Relaxed point defects in C2OS2 (P21/c)

Each is one defect in a periodic cell, named by the atoms that it adds and removes. Nearby atoms may have rearranged, and its site needn't be the most stable one. Unless it was free, the lattice is the bulk crystal's, which may come from another functional.

One interstitial S atom (C24O12S25, charge -2), loosely relaxed in r2SCAN+rVV10:
61
Lattice="-5.6468 0 7.9016 -5.8957 0 -8.0624 0 -10.6993 0" pbc="T T T"
C -5.852 -10.134 -7.936
S -5.253 -9.866 -6.339
C -4.795 -0.858 -6.041
S -7.187 -4.496 -5.924
O -4.221 -1.24 -5.038
S -7.259 -7.196 -4.692
S -3.72 -7.28 -4.446
C -6.833 -4.629 -4.246
C -6.852 -5.861 -3.672
C -3.132 -5.953 -3.526
O -5.563 -9.725 -3.31
O -9.228 -9.532 -3.252
S -6.177 -3.318 -3.348
C -4.968 -10.051 -2.297
C -8.697 -9.911 -2.227
S -6.237 -6.012 -2.059
C -9.536 -4.439 -2.146
C -5.666 -4.321 -1.965
S -4.45 -1.012 -1.961
S -2.495 -6.104 -1.936
C -1.857 -4.447 -1.862
S -8.291 -0.914 -1.907
O -8.884 -4.077 -1.168
S -4.604 -8.88 -0.999
O -5.021 -3.881 -1.038
S -8.243 -8.812 -0.905
O -1.23 -4.01 -0.909
C -3.875 -0.648 -0.375
C -7.702 -0.647 -0.307
C -7.67 -10.064 0.141
C -3.912 -10.06 0.07
S -10.889 -1.948 0.533
S -7.127 -1.917 0.732
S -3.222 -1.861 0.657
O -1.438 -6.74 0.765
O -10.062 -6.845 0.94
S -4.26 -6.802 1.013
O -6.87 -7.213 1.073
S -3.292 -9.74 1.659
C -5.797 -7.016 1.654
S -7.135 -9.812 1.764
C -1.362 -6.245 1.867
C -2.738 -0.724 1.926
C -9.591 -6.361 1.952
S -9.078 -4.671 2.08
S -5.603 -4.048 2.122
C -6.756 -0.8 2.091
O -2.11 -1.071 2.913
O -6.265 -1.138 3.147
S -5.918 -7.156 3.517
C -4.946 -4.569 3.582
C -8.659 -4.755 3.748
C -4.982 -5.834 4.131
S -7.903 -3.477 4.611
S -4.088 -3.397 4.575
O -7.506 -9.699 4.815
C -6.812 -10.044 5.75
S -4.201 -6.093 5.676
S -6.257 -1.015 6.001
S -6.264 -8.915 7
C -5.621 -0.717 7.572

One interstitial S atom (C24O12S25), loosely relaxed in r2SCAN+rVV10:
61
Lattice="-5.6468 0 7.9016 -5.8957 0 -8.0624 0 -10.6993 0" pbc="T T T"
C -5.903 -9.997 -7.804
S -5.234 -9.751 -6.235
C -4.72 -0.734 -6.023
O -4.066 -1.114 -5.07
C -6.673 -4.82 -4.763
S -7.535 -7.323 -4.745
S -5.878 -3.386 -4.196
C -6.69 -5.978 -4.05
O -5.423 -9.295 -3.186
O -9.476 -9.234 -3.01
S -5.884 -6.253 -2.532
S -6.674 -3.296 -2.345
C -4.864 -9.723 -2.192
S -2.255 -6.102 -2.229
C -8.838 -9.674 -2.07
S -10.067 -6.226 -2.145
C -1.785 -4.392 -2.075
S -4.389 -0.723 -2.015
C -9.708 -4.509 -1.916
S -8.405 -0.691 -1.926
C -5.828 -4.712 -1.648
O -1.212 -3.94 -1.101
O -9.238 -4.059 -0.885
S -4.417 -8.71 -0.802
S -8.224 -8.663 -0.744
S -0.642 -8.732 -0.719
O -5.254 -4.686 -0.585
C -3.836 -0.561 -0.391
C -7.684 -0.536 -0.365
C -7.599 -9.986 0.167
C -3.814 -10.014 0.154
S -7.089 -1.85 0.581
S -3.303 -1.885 0.576
S -10.913 -1.822 0.577
O -10.25 -6.675 0.805
O -2.868 -6.969 0.991
O -6.44 -6.748 1.013
C -9.602 -6.254 1.745
S -3.274 -9.872 1.788
S -6.951 -9.835 1.756
S -1.601 -4.794 1.787
C -2.166 -6.466 1.851
S -9.036 -4.569 1.869
C -5.821 -6.322 1.968
C -2.927 -0.899 2.013
C -6.542 -0.85 1.951
S -5.302 -4.621 2.147
O -5.947 -1.299 2.912
O -2.469 -1.36 3.038
S -9.093 -7.272 3.114
S -5.336 -7.342 3.341
C -8.456 -4.734 3.481
C -4.716 -4.805 3.753
C -8.45 -5.97 4.043
C -4.703 -6.055 4.291
S -7.896 -3.408 4.426
S -4.148 -3.503 4.729
O -7.394 -9.389 4.867
C -6.788 -9.788 5.844
S -6.313 -0.787 6.073
C -5.691 -0.565 7.668

One interstitial S atom (C24O12S25, charge -1, atomic moments summing to 0.6 μB), loosely relaxed in r2SCAN+rVV10:
61
Lattice="-5.6468 0 7.9016 -5.8957 0 -8.0624 0 -10.6993 0" pbc="T T T"
C -5.897 -9.95 -7.807
S -5.252 -9.68 -6.234
C -4.713 -0.652 -5.989
O -4.044 -1.005 -5.037
C -6.6 -4.794 -4.759
S -7.509 -7.292 -4.689
S -5.85 -3.331 -4.328
C -6.628 -5.948 -4.017
O -5.384 -9.422 -3.219
O -9.487 -9.345 -3.031
S -5.83 -6.233 -2.509
C -4.833 -9.829 -2.213
S -2.294 -6.051 -2.239
C -8.826 -9.75 -2.091
C -1.851 -4.334 -2.118
S -6.882 -3.437 -2.019
S -4.401 -0.834 -1.972
C -9.944 -4.506 -1.906
S -8.302 -0.741 -1.929
C -5.8 -4.678 -1.559
O -1.324 -3.852 -1.131
S -4.378 -8.776 -0.851
S -8.232 -8.694 -0.789
O -9.639 -4.038 -0.827
S -0.663 -8.712 -0.738
O -4.973 -4.666 -0.652
C -3.818 -0.625 -0.365
C -7.61 -0.544 -0.359
C -3.783 -10.06 0.14
C -7.583 -9.983 0.153
S -10.911 -1.761 0.637
S -6.981 -1.816 0.627
S -3.31 -1.914 0.66
O -10.221 -6.708 0.785
O -6.365 -6.763 0.918
O -2.847 -7.021 1.035
C -9.579 -6.265 1.721
S -3.259 -9.863 1.775
S -6.984 -9.758 1.753
S -1.576 -4.833 1.797
S -8.98 -4.594 1.799
C -2.151 -6.487 1.892
C -5.776 -6.335 1.891
C -6.556 -0.763 1.998
S -5.254 -4.637 2.069
C -2.977 -0.889 2.079
O -5.976 -1.174 2.988
S -9.09 -7.264 3.114
O -2.581 -1.324 3.14
S -5.332 -7.361 3.276
C -8.404 -4.739 3.413
C -4.73 -4.829 3.699
C -8.426 -5.956 4.014
C -4.727 -6.075 4.24
S -7.882 -3.387 4.339
S -4.246 -3.515 4.703
O -7.371 -9.406 4.842
C -6.77 -9.788 5.83
S -4.276 -6.24 5.891
S -6.279 -0.776 6.09
C -5.659 -0.526 7.681
